Relaxed point defects in BSc8Pt24 (P63mc)

Each is one defect in a periodic cell, named by the atoms that it adds and removes. Nearby atoms may have rearranged, and its site needn't be the most stable one. Unless it was free, the lattice is the bulk crystal's, which may come from another functional.

One Sc vacancy (B2Pt48Sc15), relaxed in r2SCAN:
65
Lattice="0 0 -9.3407 -5.648 -9.7826 0 -5.648 9.7826 0" pbc="T T T"
Pt -7.034 2.411 -9.262
Pt -5.605 4.886 -9.262
B -5.57 -3.306 -8.23
Sc -5.614 -6.571 -7.025
Pt -7.063 -4.11 -6.986
Pt -4.122 -4.142 -6.973
Sc -8.488 -1.621 -7.012
Pt -5.621 -1.611 -6.986
Sc -2.765 -1.635 -7.025
Pt -9.814 0.833 -7.02
Pt -7.065 0.804 -7.011
Pt -4.168 0.823 -7.028
Pt -1.421 0.821 -7.03
Pt -8.432 3.217 -6.992
Sc -5.605 3.236 -7.023
Pt -2.796 3.198 -7.028
Pt -7.002 5.694 -6.992
Pt -4.228 5.717 -7.011
Pt -5.629 8.083 -7.02
Pt -7.036 -7.355 -4.697
Sc -8.451 -4.911 -4.653
Pt -5.632 -4.901 -4.697
Pt -7.049 -2.452 -4.688
Pt -4.22 -2.454 -4.697
Sc -11.273 -0.013 -4.695
Pt -8.445 0 -4.68
Sc -5.621 -0.008 -4.653
Pt -2.797 -0.012 -4.697
Pt -9.856 2.435 -4.679
Pt -7.039 2.433 -4.7
Pt -4.191 2.42 -4.701
Pt -5.626 4.879 -4.7
Pt -7.037 7.318 -4.679
Pt -4.223 7.314 -4.68
Sc -8.444 4.875 -4.591
B -6.307 3.642 -3.093
Pt -5.637 -8.131 -2.36
Pt -7.043 -5.745 -2.373
Pt -4.343 -5.746 -2.391
Sc -5.661 -3.253 -2.409
Pt -8.486 -3.229 -2.361
Pt -2.843 -3.148 -2.391
Pt -9.843 -0.839 -2.365
Pt -7.095 -0.819 -2.361
Pt -4.194 -0.811 -2.373
Pt -1.425 -0.835 -2.36
Sc -2.795 1.613 -2.35
Pt -5.649 1.679 -2.353
Pt -4.279 4.053 -2.353
Sc -8.467 1.647 -2.329
Sc -5.66 6.509 -2.329
Pt -7.496 4.328 -1.657
Pt -5.597 -4.977 -0.089
Pt -7.087 -2.43 -0.071
Pt -4.137 -2.447 -0.089
Pt -7.036 -7.357 -0.022
Sc -11.275 -0.012 -0.012
Pt -8.466 -0.001 -0.025
Sc -5.626 0.016 -0.026
Pt -2.795 -0.011 -0.022
Pt -4.218 2.435 -0.026
Pt -9.83 2.46 -0.016
Sc -2.827 4.864 -0.026
Pt -7.045 7.283 -0.016
Pt -4.232 7.332 -0.025
